Relaxed structures: Pm-3m BaMoO3(110) on P63/mmc MnSb(10-10)

1 cell of BaMoO3(110) on 1 of MnSb(10-10), with [001] along [1-210]; the film is strained by +2.4% and +1.1% in the plane and −1.1% along its normal. The learned potential PET-MAD placed the film on the substrate, for up to three pairs of terminations. DFT then relaxed up to 6 Å on each side of the interface, with the rest of the substrate held and the rest of the film rigid, and the same atoms of each slab alone.

The interface (5 Ba, 8 Mn, 5 Mo, 15 O and 8 Sb atoms), relaxed in r2SCAN+rVV10:
41
Lattice="4.1246 0 0 0 5.7632 0 0 0 43.2" pbc="T T F"
Sb 0 1.441 7.54
Mn 2.062 0 8.731
Mn 2.062 2.882 8.731
Sb 0 4.322 9.921
Sb 2.062 1.441 11.112
Mn 0 0 12.303
Mn 0 2.882 12.303
Sb 2.062 4.322 13.493
Sb 0 1.441 14.684
Mn 2.062 2.887 15.874
Mn 2.062 5.746 15.864
Sb 0 4.316 17.148
Sb 2.062 1.425 18.191
Mn 0 0.016 19.55
Mn 0 2.831 19.597
O 0 1.403 20.819
Sb 2.062 4.306 20.816
Ba 0 0.736 23.172
O 0 3.638 23.448
Mo 2.062 3.673 23.442
O 2.062 2.078 24.509
O 2.062 5.16 24.596
O 0 0.734 26.098
Mo 2.062 0.739 26.103
Ba 0 3.612 26.198
O 2.062 2.184 27.491
O 2.062 5.048 27.53
Ba 0 0.738 28.972
O 0 3.619 28.97
Mo 2.062 3.62 28.971
O 2.06 2.182 30.382
O 2.064 5.058 30.381
O 0 0.735 31.82
Mo 2.059 0.739 31.791
Ba 4.122 3.651 31.768
O 2.063 2.254 33.093
O 2.059 5.115 33.279
Ba 4.122 0.689 34.647
Mo 2.065 3.444 34.603
O 4.115 3.606 34.562
O 2.056 2.242 35.899

The strained slab of Pm-3m BaMoO3(110) alone (5 Ba, 5 Mo and 15 O atoms), relaxed in r2SCAN+rVV10:
25
Lattice="4.1246 0 0 0 5.7632 0 0 0 26.88" pbc="T T F"
O 2.062 1.941 6.579
Ba 4.121 0.479 7.705
Mo 2.055 3.242 7.813
O 0.001 3.377 7.814
O 2.06 4.864 9.116
O 2.064 2.039 9.36
Mo 2.062 0.458 10.591
O 4.124 0.475 10.576
Ba 4.123 3.367 10.629
O 2.062 4.79 11.995
O 2.061 1.912 12.067
Ba 4.124 0.509 13.435
Mo 2.061 3.391 13.435
O 4.124 3.39 13.433
O 2.059 1.953 14.845
O 2.063 4.829 14.844
Ba 4.121 3.421 16.232
Mo 2.059 0.51 16.254
O 4.124 0.506 16.283
O 2.062 2.025 17.557
O 2.058 4.886 17.742
O 4.114 3.377 19.026
Ba 4.122 0.46 19.111
Mo 2.065 3.215 19.067
O 2.056 2.013 20.363
